Relaxed structures: CuSn with Ag on 5 of 10 Cu sites and In on 4 of 10 Sn sites

The cell and atoms relaxed within their starting symmetry. The learned potential PET-MAD chose the sites of any additives.

The crystal (Ag5Cu5In4Sn6), relaxed in r2SCAN:
{"group": "P-1", "cell": {"a": 6.826, "b": 7.292, "c": 9.049, "alpha": 113.72, "beta": 92.06, "gamma": 90.15}, "sites": [["Ag", "1d", 0.5, 0, 0], ["Ag", "2i", 0.0989, 0.8009, 0.5982], ["Ag", "2i", 0.2919, 0.3984, 0.7916], ["Cu", "1c", 0, 0.5, 0], ["Cu", "2i", 0.1964, 0.0911, 0.1979], ["Cu", "2i", 0.3981, 0.6986, 0.3987], ["In", "2i", 0.3409, 0.7151, 0.107], ["In", "2i", 0.4715, 0.6779, 0.6879], ["Sn", "2i", 0.0782, 0.4705, 0.2819], ["Sn", "2i", 0.1346, 0.1261, 0.9171], ["Sn", "2i", 0.28, 0.0737, 0.4812]]}
